Relaxed structures: P63/mmc NiAs(10-10) on Fm-3m YN(100)

2 cells of NiAs(10-10) on 3 of YN(100), with [1-210] along [011]; the film is strained by +3.7% and −3.8% in the plane and +0.4% along its normal. The learned potential PET-MAD placed the film on the substrate, for up to three pairs of terminations. DFT then relaxed up to 6 Å on each side of the interface, with the rest of the substrate held and the rest of the film rigid, and the same atoms of each slab alone.

The interface (16 As, 30 N, 16 Ni and 30 Y atoms), relaxed in r2SCAN+rVV10:
92
Lattice="3.4554 0 0 0 10.3662 0 0 0 50.4" pbc="T T F"
Y 1.728 1.726 7.534
Y 1.728 5.181 7.534
Y 1.728 8.636 7.534
N 3.451 3.452 7.572
N 3.451 6.907 7.572
N 3.451 10.363 7.572
Y 0.003 0 9.916
N 1.723 1.727 9.899
Y 0.003 3.456 9.916
N 1.723 5.182 9.899
Y 0.003 6.911 9.916
N 1.723 8.638 9.899
N 0 0 12.369
Y 1.728 1.728 12.369
N 0 3.455 12.369
Y 1.728 5.183 12.369
N 0 6.911 12.369
Y 1.728 8.639 12.369
Y 0 0 14.812
N 1.728 1.728 14.812
Y 0 3.455 14.812
N 1.728 5.183 14.812
Y 0 6.911 14.812
N 1.728 8.639 14.812
N 0 0 17.256
Y 1.728 1.728 17.256
N 0 3.455 17.256
Y 1.728 5.183 17.256
N 0 6.911 17.256
Y 1.728 8.639 17.256
Y 0 0 19.699
N 1.728 1.728 19.699
Y 0 3.455 19.699
N 1.728 5.183 19.699
Y 0 6.911 19.699
N 1.728 8.639 19.699
N 0 0 22.142
Y 1.728 1.728 22.142
N 0 3.455 22.142
Y 1.728 5.183 22.142
N 0 6.911 22.142
Y 1.728 8.639 22.142
Y 0 0 24.585
N 1.728 1.728 24.585
Y 0 3.455 24.585
N 1.728 5.183 24.585
Y 0 6.911 24.585
N 1.728 8.639 24.585
N 3.455 0.001 27.01
Y 1.728 1.722 27.004
Y 1.728 8.645 27.003
N 3.455 3.484 27.062
Y 1.728 5.183 27.063
N 3.455 6.883 27.062
N 1.727 1.768 29.278
N 1.727 8.6 29.278
Y 3.454 0 29.447
Y 3.455 3.308 29.496
N 1.727 5.184 29.522
Y 3.455 7.06 29.495
As 1.726 5.187 31.437
As 1.726 0.009 31.886
Ni 3.453 3.914 32.57
Ni 3.454 6.465 32.569
Ni 3.453 1.294 32.876
Ni 3.453 9.088 32.875
As 1.726 2.678 33.637
As 1.726 7.703 33.635
As 3.453 5.191 34.639
As 3.453 0.007 34.811
Ni 1.725 1.32 35.786
Ni 1.725 3.9 35.762
Ni 1.725 6.481 35.761
Ni 1.725 9.061 35.786
As 3.453 2.599 36.825
As 3.453 7.782 36.825
As 1.726 0.007 37.812
As 1.726 5.191 37.812
Ni 3.454 1.293 38.873
Ni 3.452 3.905 38.872
Ni 3.454 6.477 38.873
Ni 3.452 9.088 38.872
As 1.725 2.599 39.861
As 1.725 7.782 39.861
As 3.451 0.007 41.002
As 3.451 5.19 41.002
Ni 1.723 1.357 41.825
Ni 1.724 3.836 41.826
Ni 1.723 6.54 41.825
Ni 1.724 9.019 41.826
As 3.452 2.596 42.941
As 3.452 7.779 42.941

The strained slab of P63/mmc NiAs(10-10) alone (16 As and 16 Ni atoms), relaxed in r2SCAN+rVV10:
32
Lattice="3.4554 0 0 0 10.3662 0 0 0 25.6" pbc="T T F"
As 1.723 0.008 7.166
As 1.723 5.191 7.166
Ni 3.45 1.254 8.281
Ni 3.45 3.946 8.282
Ni 3.45 6.437 8.281
Ni 3.45 9.129 8.282
As 1.722 2.6 9.105
As 1.722 7.783 9.105
As 3.451 0.009 10.234
As 3.451 5.192 10.234
Ni 1.723 1.315 11.255
Ni 1.723 3.886 11.254
Ni 1.723 6.499 11.255
Ni 1.723 9.069 11.254
As 3.451 2.601 12.305
As 3.451 7.784 12.305
As 1.724 0.009 13.293
As 1.724 5.192 13.293
Ni 3.452 1.295 14.354
Ni 3.45 3.907 14.353
Ni 3.452 6.478 14.354
Ni 3.45 9.09 14.353
As 1.724 2.601 15.341
As 1.724 7.784 15.341
As 3.449 0.009 16.482
As 3.449 5.192 16.482
Ni 1.721 1.359 17.305
Ni 1.722 3.837 17.307
Ni 1.721 6.542 17.305
Ni 1.722 9.021 17.307
As 3.45 2.598 18.421
As 3.45 7.781 18.421
